Relaxed crystal structures

CdBr2 (R-3m), relaxed in r2SCAN+D4:
{"group": "R-3m", "cell": {"a": 3.995, "c": 38.144}, "sites": [["Cd", "3a", 0, 0, 0], ["Cd", "3b", 0, 0, 0.5], ["Br", "6c", 0, 0, 0.1257], ["Br", "6c", 0, 0, 0.2924]]}

CdCl2 (R-3m), relaxed in r2SCAN+D4:
{"group": "R-3m", "cell": {"a": 3.845, "c": 17.636}, "sites": [["Cd", "3a", 0, 0, 0], ["Cl", "6c", 0, 0, 0.2522]]}

HgCd2Cl6 (C2/m), relaxed in r2SCAN+D4:
{"group": "C2/m", "cell": {"a": 6.702, "b": 11.603, "c": 6.284, "beta": 110.84}, "sites": [["Hg", "2a", 0, 0, 0], ["Cd", "4g", 0, 0.3335, 0], ["Cl", "4i", 0.7429, 0, 0.2458], ["Cl", "8j", 0.2511, 0.1694, 0.245]]}

HgCl2 (C2/m), relaxed in r2SCAN+D4:
{"group": "C2/m", "cell": {"a": 6.445, "b": 4.72, "c": 5.703, "beta": 100.06}, "sites": [["Hg", "2a", 0, 0, 0], ["Cl", "4i", 0.7528, 0, 0.2559]]}

CdCl2 (Pnnm), relaxed in r2SCAN+D4:
{"group": "Pnnm", "cell": {"a": 5.978, "b": 6.332, "c": 3.895}, "sites": [["Cd", "2a", 0, 0, 0], ["Cl", "4g", 0.2617, 0.3419, 0]]}

CdCl2 (C2/m), relaxed in r2SCAN+D4:
{"group": "C2/m", "cell": {"a": 19.307, "b": 3.875, "c": 5.979, "beta": 90.23}, "sites": [["Cd", "2a", 0, 0, 0], ["Cd", "4i", 0.3368, 0, 0.4982], ["Cl", "4i", 0.1128, 0, 0.2553], ["Cl", "4i", 0.4481, 0, 0.2404], ["Cl", "4i", 0.7797, 0, 0.2631]]}

Cd2ZnCl6 (P-31m), relaxed in r2SCAN+D4:
{"group": "P-31m", "cell": {"a": 6.408, "c": 5.691}, "sites": [["Zn", "1a", 0, 0, 0], ["Cd", "2d", "1/3", "2/3", 0.5], ["Cl", "6k", 0.3236, 0, 0.2394]]}

CdCl2 (P-31m), relaxed in r2SCAN+D4:
{"group": "P-31m", "cell": {"a": 6.558, "c": 5.853}, "sites": [["Cd", "1a", 0, 0, 0], ["Cd", "2d", "1/3", "2/3", 0.5], ["Cl", "6k", 0.338, 0, 0.2477]]}

CdCl2 (I41/amd), relaxed in r2SCAN+D4:
{"group": "I4_1/amd", "origin": 1, "cell": {"a": 5.328, "c": 11.051}, "sites": [["Cd", "4a", 0, 0, 0], ["Cl", "8e", 0, 0, 0.2311]]}

CdCl2 (C2/m), relaxed in r2SCAN+D4:
{"group": "C2/m", "cell": {"a": 6.675, "b": 11.387, "c": 6.625, "beta": 111.74}, "sites": [["Cd", "4g", 0, 0.1686, 0], ["Cd", "2c", 0, 0, 0.5], ["Cl", "4i", 0.2313, 0, 0.2624], ["Cl", "8j", 0.2674, 0.3327, 0.2359]]}

CdCl2 (P-3m1), relaxed in r2SCAN+D4:
{"group": "P-3m1", "cell": {"a": 3.841, "c": 5.893}, "sites": [["Cd", "1a", 0, 0, 0], ["Cl", "2d", "1/3", "2/3", 0.2435]]}

CdCl2 (P42/nmc), relaxed in r2SCAN+D4:
{"group": "P4_2/nmc", "origin": 1, "cell": {"a": 4.456, "c": 7.497}, "sites": [["Cd", "2a", 0, 0, 0], ["Cl", "4d", 0, 0.5, 0.1575]]}

HgCd2Cl6 (P-1), relaxed in r2SCAN+D4:
{"group": "P-1", "cell": {"a": 3.849, "b": 10.399, "c": 6.339, "alpha": 113.35, "beta": 91, "gamma": 82.94}, "sites": [["Hg", "1a", 0, 0, 0], ["Cd", "2i", 0.3058, 0.3331, 0.9753], ["Cl", "2i", 0.3502, 0.1777, 0.2374], ["Cl", "2i", 0.8542, 0.1714, 0.7365], ["Cl", "2i", 0.756, 0.494, 0.2392]]}
